Relaxed structures from a DFT study of interstitial H near the interface of Al2O3 on As-terminated In0.5Ga0.5As(001)

They can include metastable forms and reference structures, such as a clean host or a free molecule. Learned potentials proposed many of the starting structures, and made any amorphous part.

A periodic cell (Al58As56Ga24H5In24O81, net moment 1 μB), relaxed in r2SCAN:
248
Lattice="11.849 0 0 0 11.7451 0 -0.5169 -0.4714 31.2563" pbc="T T T"
As 4.035 4.76 0.13
As 0.973 0.684 0.242
As 8.172 7.665 0.281
As 8.051 1.406 0.357
As 10.664 4.732 0.41
H 5.23 5.666 0.371
As 0.666 6.396 0.486
As 3.545 9.339 0.607
As 9.735 9.539 0.683
H 8.885 2.571 0.832
In 5.814 2.814 1.378
In 5.859 8.67 1.549
In 0.024 2.683 1.607
Ga 2.725 11.44 1.613
Ga 2.637 5.688 1.913
Ga 9.041 5.842 1.882
In 11.809 8.488 1.92
Ga 8.837 11.461 1.998
As 4.215 1.292 2.941
As 7.407 4.258 3.012
As 4.24 7.142 3.172
As 10.238 1.304 3.252
As 1.47 4.072 3.319
As 7.309 10.048 3.293
As 1.477 10.071 3.309
As 10.182 7.204 3.523
Ga 2.944 2.669 4.646
Ga 8.729 2.754 4.589
In 5.782 5.61 4.623
In 5.709 11.637 4.62
Ga 2.883 8.587 4.69
In 11.763 5.584 4.809
Ga 8.702 8.639 4.822
In 11.723 11.522 4.775
As 7.368 1.3 6.096
As 4.197 10.112 6.144
As 1.539 1.254 6.155
As 4.235 4.151 6.155
As 10.059 4.162 6.171
As 1.512 7.134 6.175
As 7.322 7.108 6.165
As 10.094 10.096 6.234
In -0.116 2.714 7.595
Ga 2.851 5.645 7.6
Ga 8.718 5.679 7.625
In -0.123 8.588 7.649
In 5.773 8.631 7.632
Ga 8.723 11.593 7.614
In 5.814 2.719 7.658
Ga 2.844 11.534 7.653
As 4.203 1.257 9.128
As 10.108 1.279 9.072
As 1.455 4.218 9.068
As 7.369 4.235 9.12
As 4.175 7.129 9.071
As 10.082 7.142 9.102
As 1.463 10.081 9.113
As 7.374 10.121 9.087
Ga 2.817 2.758 10.538
Ga 8.767 2.767 10.53
In 11.669 5.646 10.555
In 5.739 5.691 10.588
Ga 2.812 8.569 10.552
Ga 8.732 8.659 10.563
In -0.153 11.561 10.557
In 5.806 11.554 10.621
As 1.415 1.345 11.997
As 7.405 1.363 12.03
As 1.397 7.126 12.011
As 7.335 7.19 12.015
As 4.212 10.007 12.005
As 10.108 10.124 12.049
As 4.15 4.202 12.065
As 10.107 4.163 12.06
Ga 2.818 -0.194 13.308
Ga 8.686 5.676 13.407
Ga 8.795 -0.055 13.49
Ga 2.699 5.632 13.493
In -0.158 8.617 13.51
In -0.139 2.749 13.615
In 5.822 2.803 13.559
In 5.78 8.6 13.611
As 4.154 1.221 14.793
As 1.443 10.225 14.822
As 4.025 7.08 14.944
As 9.99 7.114 14.874
As 7.439 10.244 14.894
As 7.333 4.396 15.056
As 10.144 1.313 15.16
As 1.405 4.218 15.153
Ga 2.864 8.832 16.27
Ga 8.805 8.756 16.319
In 5.643 -0.229 16.363
Ga 2.792 2.49 16.419
Ga 8.708 2.913 16.468
In 11.538 5.764 16.489
In 5.539 5.695 16.593
In -0.074 11.485 16.628
As 0.77 7.952 17.509
As 6.594 7.963 17.51
H 8.42 0.32 17.75
As 2.126 0.564 17.806
As 7.314 1.358 17.761
As 4.552 3.496 17.781
As 10.655 9.439 17.938
As 4.67 9.587 17.859
As 9.96 4.529 18.247
H 1.098 7.66 18.96
Al 2.982 3.99 19.431
O 9.598 -0.221 19.737
O 1.38 4.699 19.737
O 6.86 5.925 19.83
Al -0.193 3.78 19.855
Al 6.901 7.878 19.907
O -0.026 1.994 19.951
Al 8.614 5.743 19.98
Al 1.549 1.091 20.083
Al 7.445 1.775 20.183
O 6.922 9.654 20.176
O 4.514 0.404 20.304
O 8.75 7.521 20.406
Al 10.381 1.083 20.492
O 9.108 2.366 20.519
O 3.796 5.207 20.543
Al 8.315 10.704 20.511
Al 5.612 10.866 20.615
Al 4.487 2.024 20.729
O 2.715 2.54 20.653
O 6.096 2.841 20.698
Al 5.451 5.786 20.874
O 7.113 0.203 20.952
Al 2.103 5.888 21.022
O 5.431 7.555 21.077
O 1.107 -0.071 21.292
O 2.609 7.566 21.389
O 11.122 3.894 21.584
O 8.721 4.997 21.614
O 0.358 6.434 21.572
Al 9.818 8.29 21.664
O -0.335 8.938 21.835
O 9.099 9.918 21.888
Al 9.304 3.354 22.016
Al 4.12 8.362 21.994
O 4.71 10.081 22.001
O 10.468 0.784 22.274
O 6.212 5.171 22.404
Al 1.054 7.897 22.368
Al 0.614 10.446 22.372
O 4.4 2.708 22.476
Al 6.16 3.37 22.453
O 1.962 4.811 22.483
Al 0.157 5.036 22.608
O 7.771 2.588 22.661
Al 2.694 3.241 22.704
Al 7.896 5.943 22.927
O 9.269 7.207 22.993
O 1.902 9.441 23.021
Al 9.695 10.913 23.225
Al 11.389 1.895 23.316
O 1.218 2.474 23.28
Al 4.764 11.027 23.564
O 10.072 3.039 23.673
O 4.078 7.756 23.699
O 5.859 0.788 23.763
O 11.373 10.772 23.82
O 8.449 0.101 24.045
O 3.503 0.57 24.099
Al 7.421 1.548 24.058
O 1.211 7.329 24.061
O 7.064 7.123 24.198
O 6.096 3.18 24.308
O 11.402 5.22 24.29
Al 4.61 1.99 24.444
O 8.279 4.898 24.398
O 6.105 10.058 24.355
Al 2.554 8.604 24.54
O 9.019 9.5 24.525
O 3.205 3.347 24.594
Al 8.772 7.778 24.616
Al 5.373 7.217 24.761
O 3.732 10.016 24.827
Al 9.931 4.332 24.891
O -0.051 1.449 24.99
Al 7.677 10.507 24.962
Al 6.66 4.631 25.132
Al 1.496 2.448 25.172
O 5.11 5.512 25.272
Al 0.799 6.102 25.289
Al -0.162 -0.231 25.39
Al 2.983 -0.246 25.645
Al 3.575 4.664 25.786
O 7.812 1.677 25.892
O 2.464 5.962 25.904
O 1.324 10.8 25.93
O 9.51 7.029 25.968
Al 5.28 9.891 25.968
O 2.421 1.361 26.249
O 0.938 3.763 26.182
O 4.911 2.046 26.286
O 5.297 8.133 26.283
O 2.2 8.497 26.297
O 9.819 3.485 26.439
O 10.293 0.095 26.478
Al 9.473 1.701 26.607
O 7.065 10.286 26.593
O 6.807 4.108 26.783
O 4.384 11.174 26.845
Al 6.504 2.355 26.901
O 0.27 6.755 26.855
Al 10.575 7.587 27.217
O 11.117 9.29 27.243
Al 1.11 9.611 27.329
O 3.411 3.913 27.433
Al 2.111 7.043 27.438
Al 3.431 2.095 27.514
Al 1.079 3.721 27.927
Al 5.187 7.676 28.016
Al 10.589 10.855 27.975
O 3.796 6.609 28.206
Al 9.655 3.759 28.294
Al 6.724 4.917 28.348
Al 7.645 10.071 28.256
O 9.302 1.986 28.373
O 6.574 6.651 28.404
O 8.367 8.53 28.423
O 0.425 11.171 28.367
O 6.822 2.147 28.627
O 1.781 2.174 28.584
O 11.323 4.152 28.644
O 1.745 8.498 28.643
Al 4.707 11.282 28.61
O 1.634 5.377 28.651
O 4.694 9.224 28.738
O 9.011 11.161 28.688
O 8.436 4.967 28.766
O 10.331 6.807 28.818
O 4.382 1.401 28.868
Al 3.551 4.994 28.946
O 6.506 11.263 28.983
Al 8.426 6.909 29.095
Al 7.974 0.85 29.21
O 5.32 4.239 29.15
O 2.944 11.075 29.156
Al 1.518 0.498 29.337
Al -0.108 5.771 29.33
Al 3.05 9.312 29.558
Al 5.437 2.528 29.76
H 9.504 9.47 30.519

A periodic cell (Al58As56Ga24H5In24O81, charge -1), relaxed in r2SCAN:
248
Lattice="11.849 0 0 0 11.7451 0 -0.5169 -0.4714 31.2563" pbc="T T T"
H 10.216 1.461 0.154
As 4.053 4.9 0.181
As 1.011 0.722 0.279
As 8.714 1.787 0.302
As 8.168 7.682 0.289
As 10.681 4.763 0.449
H 5.272 5.786 0.373
As 0.645 6.475 0.513
As 3.545 9.364 0.626
As 9.7 9.596 0.666
In 5.774 2.821 1.223
In 5.867 8.714 1.557
Ga 2.76 11.48 1.641
In 0.046 2.73 1.664
Ga 2.649 5.822 1.903
Ga 9.024 5.843 1.895
In 11.758 8.561 1.927
Ga 8.789 11.628 1.86
As 4.234 1.357 2.948
As 7.378 4.23 2.962
As 4.261 7.212 3.216
As 7.336 10.154 3.236
As 10.26 1.319 3.283
As 1.521 4.158 3.318
As 1.478 10.102 3.318
As 10.165 7.233 3.526
In 5.716 -0.06 4.602
Ga 2.957 2.717 4.642
Ga 8.737 2.786 4.559
In 5.808 5.617 4.59
Ga 2.888 8.638 4.708
In -0.078 5.625 4.797
Ga 8.701 8.71 4.787
In 11.737 11.553 4.79
As 7.379 1.336 6.095
As 7.323 7.157 6.136
As 1.548 1.301 6.161
As 4.248 4.196 6.159
As 10.057 4.205 6.158
As 1.513 7.173 6.183
As 10.096 10.129 6.24
As 4.207 10.17 6.15
Ga 8.723 -0.115 7.607
In -0.122 2.754 7.58
In 5.822 2.755 7.647
Ga 2.856 5.681 7.595
Ga 8.723 5.731 7.599
In -0.126 8.62 7.648
In 5.776 8.662 7.614
Ga 2.853 11.586 7.653
As 4.212 1.3 9.136
As 10.11 1.316 9.072
As 1.456 4.248 9.065
As 7.378 4.277 9.108
As 4.179 7.166 9.07
As 10.083 7.176 9.106
As 1.467 10.118 9.108
As 7.375 10.149 9.084
In -0.152 -0.151 10.548
Ga 2.817 2.793 10.536
Ga 8.767 2.804 10.52
In 11.669 5.674 10.546
Ga 2.812 8.604 10.542
In 5.742 5.722 10.576
Ga 8.732 8.691 10.558
In 5.809 11.583 10.613
As 1.416 1.374 11.998
As 7.408 1.393 12.026
As 1.397 7.155 12.005
As 7.336 7.216 12.015
As 4.213 10.038 12.002
As 10.11 10.155 12.048
As 4.153 4.236 12.064
As 10.108 4.194 12.06
Ga 2.817 -0.168 13.303
Ga 8.685 5.702 13.405
Ga 8.794 -0.028 13.485
Ga 2.697 5.662 13.487
In -0.16 8.64 13.503
In -0.141 2.775 13.61
In 5.821 2.828 13.55
In 5.779 8.627 13.602
As 4.155 1.244 14.79
As 1.443 10.244 14.818
As 4.023 7.109 14.94
As 9.99 7.137 14.875
As 7.439 10.267 14.893
As 1.404 4.243 15.149
As 7.332 4.417 15.055
As 10.142 1.338 15.16
Ga 8.804 8.778 16.319
Ga 2.862 8.856 16.272
In 5.642 -0.208 16.359
Ga 2.792 2.514 16.412
Ga 8.704 2.932 16.469
In 11.536 5.781 16.49
In -0.078 -0.241 16.617
In 5.532 5.716 16.582
As 0.768 7.971 17.509
As 6.592 7.978 17.51
H 8.416 0.338 17.75
As 2.121 0.583 17.794
As 7.31 1.376 17.763
As 4.553 3.521 17.769
As 10.656 9.46 17.938
As 4.674 9.607 17.862
As 9.96 4.537 18.248
H 1.096 7.683 18.961
Al 2.978 3.979 19.427
O 9.587 -0.222 19.74
O 1.375 4.692 19.735
O 6.853 5.919 19.825
O -0.036 1.99 19.948
Al -0.199 3.777 19.855
Al 6.895 7.871 19.906
Al 8.608 5.736 19.983
Al 1.542 1.088 20.074
Al 7.432 1.773 20.189
O 6.917 9.644 20.185
O 4.5 0.39 20.313
O 8.745 7.514 20.403
Al 10.372 1.081 20.496
O 9.098 2.363 20.52
O 3.788 5.198 20.541
Al 8.308 10.699 20.516
O 2.711 2.527 20.625
Al 5.601 10.853 20.618
Al 4.466 2.006 20.749
O 6.073 2.827 20.704
O 7.102 0.196 20.948
Al 5.443 5.776 20.867
Al 2.097 5.878 21.019
O 5.423 7.545 21.072
O 1.1 -0.081 21.279
O 2.603 7.556 21.386
O 11.113 3.892 21.581
O 8.707 4.991 21.617
O 0.351 6.426 21.568
Al 9.813 8.279 21.663
O -0.34 8.927 21.827
O 9.096 9.907 21.886
Al 9.294 3.349 22.018
Al 4.113 8.348 22
O 4.703 10.066 22.003
O 10.462 0.782 22.275
O 6.198 5.162 22.397
Al 1.049 7.889 22.364
Al 0.61 10.437 22.364
O 4.376 2.702 22.481
Al 6.144 3.362 22.458
O 1.954 4.809 22.484
Al 0.148 5.031 22.608
O 7.759 2.58 22.656
Al 2.687 3.251 22.751
Al 7.877 5.933 22.934
O 9.259 7.196 22.99
O 1.898 9.431 23.017
Al 9.686 10.893 23.232
Al 11.379 1.891 23.321
O 1.206 2.474 23.289
Al 4.754 11.01 23.569
O 5.845 0.778 23.744
O 10.062 3.039 23.672
O 4.071 7.736 23.701
O 11.369 10.756 23.811
O 8.433 0.083 24.031
Al 7.409 1.532 24.049
O 3.494 0.55 24.105
O 1.201 7.323 24.056
O 7.054 7.123 24.188
O 6.08 3.167 24.304
O 11.395 5.213 24.288
O 8.257 4.887 24.403
O 6.097 10.049 24.359
Al 4.6 1.97 24.452
Al 2.544 8.59 24.548
O 9.011 9.49 24.524
O 3.195 3.338 24.608
Al 8.764 7.766 24.615
Al 5.366 7.195 24.766
O 3.725 9.994 24.826
Al 9.919 4.334 24.896
O -0.06 1.428 24.987
Al 7.669 10.496 24.97
Al 1.479 2.429 25.191
Al 6.649 4.597 25.157
O 5.107 5.491 25.279
Al 0.786 6.103 25.288
Al -0.165 -0.253 25.386
Al 2.979 -0.268 25.657
Al 3.568 4.651 25.812
O 7.8 1.66 25.87
O 2.446 5.939 25.899
O 1.317 10.775 25.931
O 9.509 7.003 25.952
Al 5.275 9.865 25.977
O 0.918 3.735 26.199
O 2.412 1.34 26.252
O 4.899 2.02 26.279
O 5.293 8.105 26.288
O 2.192 8.471 26.304
O 9.804 3.475 26.429
O 10.28 0.069 26.454
Al 9.464 1.682 26.59
O 7.052 10.264 26.595
O 6.786 4.067 26.802
O 0.254 6.743 26.847
O 4.377 11.143 26.847
Al 6.492 2.309 26.907
Al 10.555 7.561 27.225
O 11.107 9.265 27.241
Al 1.1 9.586 27.34
O 3.405 3.895 27.447
Al 3.415 2.078 27.524
Al 2.087 7.009 27.455
Al 1.054 3.704 27.945
Al 5.169 7.635 28.024
Al 10.575 10.834 27.96
O 3.778 6.568 28.199
O 9.307 1.953 28.34
Al 9.638 3.722 28.296
Al 7.626 10.031 28.264
Al 6.697 4.856 28.385
O 6.54 6.592 28.425
O 8.334 8.476 28.392
O 0.406 11.154 28.37
O 6.815 2.07 28.61
O 1.768 2.156 28.586
Al 4.694 11.25 28.62
O 11.299 4.124 28.662
O 1.604 5.356 28.66
O 1.728 8.468 28.65
O 4.67 9.183 28.738
O 8.997 11.113 28.654
O 4.363 1.357 28.849
O 8.416 4.925 28.779
O 10.308 6.772 28.818
Al 3.542 4.965 28.987
O 6.489 11.21 29.009
Al 8.401 6.87 29.107
O 2.92 11.04 29.143
Al 7.979 0.8 29.237
O 5.305 4.152 29.181
Al 1.507 0.477 29.348
Al -0.141 5.738 29.377
Al 3.033 9.284 29.568
Al 5.455 2.423 29.783
H 9.555 9.416 30.494

A periodic cell (Al58As56Ga24H5In24O81, charge -1), relaxed in r2SCAN:
248
Lattice="11.849 0 0 0 11.7451 0 -0.5169 -0.4714 31.2563" pbc="T T T"
As 4.202 4.676 0.132
As 0.977 0.696 0.257
H 5.305 5.71 0.299
As 8.187 7.691 0.275
As 8.082 1.896 0.35
As 10.705 4.785 0.401
As 0.74 6.434 0.503
As 3.552 9.347 0.604
As 9.69 9.627 0.662
In 5.874 8.685 1.525
In -0.023 2.7 1.588
In 5.858 2.838 1.577
Ga 2.724 11.44 1.61
Ga 8.602 11.655 1.762
Ga 2.713 5.64 1.894
Ga 9.062 5.886 1.864
In 11.778 8.542 1.887
As 4.193 1.288 2.993
As 7.439 4.354 3.092
As 10.154 1.307 3.159
As 4.252 7.157 3.16
As 7.319 10.106 3.233
As 1.478 4.066 3.297
As 1.466 10.088 3.305
As 10.199 7.237 3.52
Ga 8.75 2.782 4.569
In 5.722 11.628 4.625
Ga 2.922 2.683 4.665
In 5.78 5.673 4.663
Ga 2.876 8.595 4.666
In 11.673 11.57 4.694
In -0.065 5.601 4.774
Ga 8.71 8.697 4.776
As 1.5 1.259 6.14
As 7.375 1.325 6.087
As 4.188 10.118 6.14
As 4.229 4.175 6.161
As 10.077 4.19 6.159
As 1.514 7.148 6.169
As 7.339 7.176 6.168
As 10.097 10.135 6.215
In -0.119 2.737 7.591
In 5.815 2.737 7.645
Ga 2.849 5.664 7.599
Ga 8.725 5.71 7.602
In 11.721 8.614 7.62
In 5.772 8.662 7.639
Ga 2.824 11.548 7.63
Ga 8.722 11.621 7.6
As 4.193 1.273 9.11
As 10.106 1.302 9.071
As 1.454 4.235 9.069
As 7.373 4.259 9.104
As 4.176 7.148 9.073
As 10.087 7.168 9.091
As 1.456 10.094 9.106
As 7.377 10.151 9.089
Ga 2.816 2.772 10.53
Ga 8.764 2.789 10.521
In 11.666 5.667 10.545
Ga 2.809 8.587 10.545
In -0.155 11.578 10.548
In 5.742 5.705 10.579
Ga 8.732 8.678 10.554
In 5.798 11.58 10.61
As 1.414 1.359 11.994
As 7.402 1.384 12.026
As 1.396 7.141 12.007
As 7.337 7.204 12.011
As 4.211 10.026 11.998
As 10.107 10.141 12.046
As 4.153 4.214 12.059
As 10.107 4.182 12.055
Ga 2.818 -0.179 13.304
Ga 8.685 5.689 13.406
Ga 8.791 -0.04 13.485
Ga 2.699 5.643 13.484
In -0.161 8.63 13.505
In -0.143 2.762 13.61
In 5.82 2.818 13.559
In 5.781 8.618 13.601
As 4.156 1.231 14.793
As 1.443 10.235 14.815
As 4.028 7.092 14.93
As 9.989 7.126 14.873
As 7.437 10.26 14.895
As 1.404 4.23 15.147
As 7.335 4.405 15.058
As 10.14 1.325 15.16
Ga 2.869 8.842 16.258
Ga 8.803 8.768 16.319
In 5.643 -0.216 16.372
Ga 2.797 2.505 16.416
Ga 8.704 2.92 16.479
In 11.536 5.77 16.488
In -0.072 -0.25 16.622
In 5.537 5.71 16.585
As 0.774 7.96 17.499
As 6.594 7.973 17.512
H 8.418 0.328 17.763
As 2.128 0.575 17.802
As 7.311 1.366 17.783
As 4.56 3.513 17.766
As 10.66 9.447 17.934
As 4.666 9.591 17.852
As 9.965 4.524 18.244
H 1.104 7.672 18.951
Al 2.996 3.978 19.433
O 9.601 -0.229 19.735
O 1.391 4.688 19.728
Al -0.182 3.77 19.848
O 6.861 5.927 19.823
Al 6.905 7.877 19.912
O -0.017 1.981 19.961
Al 8.614 5.739 19.985
Al 1.559 1.078 20.09
Al 7.446 1.774 20.217
O 6.924 9.653 20.188
O 4.529 0.386 20.324
O 8.76 7.516 20.4
Al 10.388 1.068 20.5
O 9.119 2.355 20.523
O 3.802 5.202 20.541
Al 8.327 10.696 20.523
O 2.732 2.525 20.641
O 6.085 2.833 20.715
Al 5.631 10.862 20.671
Al 4.489 2 20.768
Al 5.456 5.784 20.875
O 7.131 0.196 20.981
Al 2.111 5.883 21.019
O 5.439 7.553 21.084
O 1.133 -0.096 21.294
O 2.628 7.555 21.41
O 11.114 3.914 21.557
O 8.712 4.992 21.615
O 0.369 6.439 21.555
Al 9.831 8.27 21.669
O -0.323 8.927 21.852
O 9.111 9.894 21.887
Al 9.313 3.355 22.011
Al 4.136 8.348 22.029
O 4.727 10.07 22.042
O 10.488 0.747 22.271
O 6.21 5.171 22.399
Al 1.067 7.883 22.389
Al 0.628 10.434 22.39
O 4.395 2.701 22.494
Al 6.158 3.376 22.479
O 1.952 4.799 22.47
O 7.77 2.583 22.646
Al 0.148 5.043 22.591
Al 2.688 3.238 22.726
Al 7.893 5.927 22.947
O 9.265 7.197 22.994
O 1.914 9.426 23.045
Al 9.702 10.862 23.246
Al 11.394 1.856 23.326
O 1.215 2.449 23.27
O 10.085 3.015 23.648
Al 4.771 11.01 23.616
O 4.099 7.742 23.732
O 5.86 0.79 23.763
O 11.383 10.752 23.838
O 8.447 0.066 24.018
Al 7.44 1.524 24.034
O 3.512 0.554 24.128
O 1.222 7.293 24.068
O 7.074 7.104 24.218
O 6.106 3.191 24.329
O 11.379 5.225 24.256
O 8.293 4.878 24.402
O 6.11 10.054 24.405
Al 4.607 1.991 24.452
O 9.022 9.486 24.531
O 3.189 3.347 24.58
Al 8.783 7.76 24.63
Al 2.561 8.58 24.567
Al 5.388 7.194 24.806
Al 9.947 4.298 24.882
O 3.741 10 24.877
O -0.041 1.423 24.996
Al 7.688 10.501 24.993
Al 1.489 2.443 25.177
Al 6.698 4.621 25.211
O 5.129 5.485 25.31
Al 0.807 6.032 25.295
Al -0.159 -0.251 25.415
Al 2.993 -0.247 25.686
O 7.832 1.665 25.833
Al 3.574 4.649 25.782
O 2.488 5.967 25.887
O 9.531 7.022 25.975
Al 5.295 9.873 26.037
O 1.332 10.8 25.96
O 0.869 3.804 26.106
O 2.423 1.369 26.265
O 4.88 2.099 26.286
O 5.349 8.103 26.329
O 2.193 8.496 26.311
O 9.845 3.439 26.414
O 10.281 0.069 26.485
Al 9.458 1.677 26.625
O 7.085 10.297 26.626
Al 6.513 2.359 26.819
O 6.889 4.092 26.844
O 0.288 6.734 26.841
O 4.409 11.193 26.883
Al 10.604 7.567 27.224
O 11.119 9.282 27.247
O 3.164 3.872 27.375
Al 2.112 7.043 27.439
Al 1.108 9.606 27.352
Al 3.438 2.082 27.567
Al 1.138 3.728 27.866
Al 10.579 10.84 27.994
Al 5.223 7.597 28.067
O 3.784 6.581 28.186
Al 9.703 3.741 28.26
Al 7.637 10.034 28.296
O 9.323 1.976 28.382
O 8.327 8.475 28.394
O 0.416 11.154 28.389
O 6.822 1.97 28.46
O 6.556 6.531 28.548
O 1.765 2.144 28.593
O 11.369 4.138 28.613
Al 6.765 4.76 28.57
Al 4.73 -0.412 28.663
O 8.551 5.011 28.672
O 1.635 5.391 28.674
O 1.748 8.492 28.654
O 4.7 9.161 28.74
O 9.007 11.133 28.728
O 5.108 4.127 28.824
O 10.383 6.836 28.844
O 4.415 1.425 28.945
Al 3.506 4.955 28.881
Al 8.436 6.857 29.065
O 6.501 11.181 29.059
O 2.955 11.069 29.159
Al 1.515 0.486 29.348
Al 7.94 0.811 29.252
Al -0.103 5.743 29.352
Al 3.076 9.298 29.544
Al 5.634 2.6 29.69
H 6.9 3.778 30.153
H 9.56 9.388 30.482

A periodic cell (Al58As56Ga24H5In24O81, charge -1), relaxed in r2SCAN:
248
Lattice="11.849 0 0 0 11.7451 0 -0.5169 -0.4714 31.2563" pbc="T T T"
As 9.14 1.536 0.235
As 4.028 4.881 0.178
As 1.013 0.65 0.259
As 8.163 7.686 0.294
As 10.683 4.805 0.43
H 5.259 5.742 0.396
As 0.66 6.479 0.512
As 3.539 9.346 0.618
As 9.709 9.58 0.698
H 8.334 2.696 0.76
In 5.73 2.787 1.215
In 11.728 2.621 1.543
In 5.85 8.687 1.553
Ga 2.77 11.463 1.635
Ga 2.621 5.754 1.926
Ga 9.02 5.851 1.898
In 11.775 8.55 1.94
Ga 8.818 11.584 1.957
As 4.224 1.335 2.955
As 7.38 4.205 2.956
As 4.238 7.177 3.209
As 1.433 4.061 3.251
As 1.487 10.096 3.326
As 7.306 10.115 3.26
As 10.251 1.298 3.375
As 10.169 7.222 3.534
Ga 2.917 2.713 4.619
Ga 8.719 2.78 4.605
In 5.796 5.594 4.583
In 5.702 11.667 4.617
Ga 2.881 8.611 4.711
In -0.074 5.579 4.77
Ga 8.693 8.682 4.799
In 11.754 11.521 4.838
As 7.357 1.317 6.114
As 4.226 4.174 6.145
As 7.312 7.129 6.139
As 1.555 1.291 6.181
As 10.053 4.204 6.175
As 1.496 7.142 6.173
As 4.194 10.146 6.158
As 10.083 10.101 6.255
In 11.717 2.738 7.586
Ga 2.845 5.663 7.59
Ga 8.713 5.718 7.613
In 5.767 8.641 7.616
Ga 8.713 11.611 7.618
In 5.795 2.74 7.651
In 11.714 8.587 7.651
Ga 2.849 11.567 7.666
As 10.101 1.3 9.076
As 1.449 4.233 9.068
As 7.361 4.259 9.11
As 4.167 7.147 9.07
As 10.072 7.158 9.12
As 1.455 10.095 9.108
As 7.365 10.128 9.09
As 4.202 1.283 9.15
Ga 2.806 2.779 10.543
Ga 8.755 2.789 10.521
Ga 2.803 8.586 10.544
In -0.16 11.576 10.549
In 5.731 5.707 10.579
In 11.663 5.656 10.553
Ga 8.723 8.677 10.567
In 5.803 11.566 10.62
As 1.405 1.357 12.001
As 7.401 1.379 12.03
As 1.389 7.14 12.01
As 7.325 7.202 12.019
As 4.203 10.021 12.005
As 4.144 4.223 12.069
As 10.098 4.177 12.062
As 10.102 10.143 12.053
Ga 2.809 -0.182 13.305
Ga 8.678 5.689 13.406
Ga 8.789 -0.039 13.49
Ga 2.69 5.65 13.491
In -0.167 8.628 13.505
In -0.15 2.76 13.612
In 5.814 2.816 13.553
In 5.77 8.614 13.606
As 4.147 1.231 14.79
As 1.436 10.232 14.822
As 4.015 7.097 14.945
As 9.982 7.126 14.875
As 7.431 10.256 14.894
As 7.326 4.405 15.057
As 10.136 1.325 15.165
As 1.396 4.23 15.15
Ga 2.856 8.845 16.276
Ga 8.797 8.767 16.319
In 5.635 -0.218 16.36
Ga 2.787 2.503 16.411
Ga 8.699 2.922 16.469
In 11.53 5.772 16.487
In -0.083 -0.252 16.622
In 5.528 5.705 16.584
As 0.761 7.96 17.512
As 6.586 7.969 17.508
H 8.411 0.327 17.749
As 2.118 0.572 17.795
As 7.305 1.366 17.763
As 4.55 3.507 17.768
As 10.648 9.449 17.939
As 4.669 9.597 17.863
As 9.956 4.53 18.246
H 1.086 7.668 18.963
Al 2.977 3.976 19.424
O 9.589 -0.222 19.737
O 1.376 4.69 19.73
Al -0.198 3.775 19.85
O 6.855 5.917 19.822
O -0.035 1.988 19.945
Al 6.896 7.869 19.903
Al 8.608 5.735 19.981
Al 1.542 1.086 20.072
Al 7.432 1.77 20.186
O 6.919 9.643 20.18
O 4.503 0.389 20.309
O 8.745 7.513 20.4
Al 10.372 1.081 20.491
O 9.098 2.362 20.515
O 3.789 5.197 20.535
Al 8.31 10.698 20.512
O 2.71 2.525 20.627
Al 5.603 10.851 20.614
Al 4.469 2.006 20.743
O 6.075 2.828 20.699
O 7.104 0.193 20.948
Al 5.444 5.775 20.863
Al 2.1 5.877 21.014
O 5.425 7.544 21.069
O 1.1 -0.082 21.278
O 2.607 7.554 21.382
O 11.115 3.89 21.577
O 8.708 4.99 21.615
O 0.355 6.425 21.561
Al 9.814 8.279 21.66
O -0.338 8.925 21.824
O 9.098 9.908 21.883
Al 9.294 3.348 22.013
Al 4.117 8.347 21.996
O 4.706 10.065 22
O 10.461 0.785 22.272
O 6.198 5.162 22.393
Al 1.053 7.887 22.36
Al 0.612 10.434 22.36
O 4.38 2.702 22.476
Al 6.144 3.362 22.454
O 1.957 4.807 22.479
Al 0.152 5.03 22.601
O 7.759 2.58 22.652
Al 2.69 3.247 22.742
Al 7.875 5.935 22.93
O 9.26 7.196 22.987
O 1.9 9.43 23.012
Al 9.687 10.895 23.228
Al 11.38 1.894 23.316
O 1.209 2.472 23.286
Al 4.758 11.01 23.566
O 5.846 0.777 23.742
O 10.062 3.041 23.666
O 4.074 7.735 23.698
O 11.37 10.759 23.803
O 8.436 0.087 24.03
Al 7.407 1.535 24.047
O 3.497 0.551 24.101
O 1.208 7.318 24.05
O 7.055 7.126 24.183
O 6.082 3.166 24.3
O 11.398 5.215 24.279
O 8.256 4.889 24.398
O 6.101 10.05 24.356
Al 4.603 1.97 24.452
Al 2.548 8.589 24.543
O 9.013 9.492 24.519
O 3.199 3.337 24.604
Al 8.764 7.769 24.61
Al 5.368 7.194 24.764
O 3.729 9.994 24.822
Al 9.92 4.342 24.883
O -0.062 1.434 24.985
Al 7.672 10.499 24.968
Al 1.482 2.432 25.186
Al 6.652 4.594 25.157
O 5.11 5.49 25.278
Al 0.794 6.097 25.282
Al -0.161 -0.251 25.377
Al 2.982 -0.268 25.651
Al 3.572 4.649 25.81
O 7.797 1.662 25.87
O 2.454 5.941 25.897
O 9.508 7.005 25.949
O 1.322 10.774 25.916
Al 5.278 9.864 25.972
O 2.414 1.341 26.247
O 0.924 3.741 26.191
O 4.904 2.024 26.281
O 5.294 8.105 26.286
O 2.194 8.472 26.298
O 10.279 0.066 26.438
O 9.809 3.482 26.412
Al 9.472 1.686 26.563
O 7.054 10.262 26.593
O 6.787 4.068 26.803
O 0.258 6.742 26.838
O 4.382 11.145 26.841
Al 6.496 2.311 26.919
Al 10.562 7.557 27.217
O 11.11 9.263 27.231
Al 1.103 9.588 27.329
O 3.402 3.897 27.447
Al 3.414 2.08 27.522
Al 2.089 7.011 27.452
Al 1.059 3.707 27.939
Al 10.579 10.833 27.944
Al 5.173 7.638 28.024
O 3.779 6.573 28.202
O 9.303 1.96 28.307
Al 9.639 3.728 28.273
Al 7.629 10.037 28.262
O 0.412 11.158 28.344
Al 6.697 4.859 28.385
O 6.543 6.595 28.425
O 8.331 8.482 28.403
O 6.822 2.095 28.636
O 1.768 2.155 28.582
O 1.732 8.474 28.643
O 9.003 11.117 28.641
Al 4.701 11.255 28.614
O 11.301 4.122 28.65
O 1.602 5.359 28.658
O 4.68 9.191 28.736
O 4.369 1.361 28.842
O 8.418 4.926 28.771
O 10.31 6.773 28.811
Al 3.539 4.97 28.989
O 6.5 11.231 29
Al 8.403 6.874 29.106
O 2.926 11.043 29.135
Al 7.995 0.818 29.21
O 5.3 4.163 29.184
Al 1.506 0.471 29.339
Al -0.147 5.732 29.379
Al 3.037 9.288 29.563
Al 5.44 2.433 29.792
H 9.534 9.455 30.53
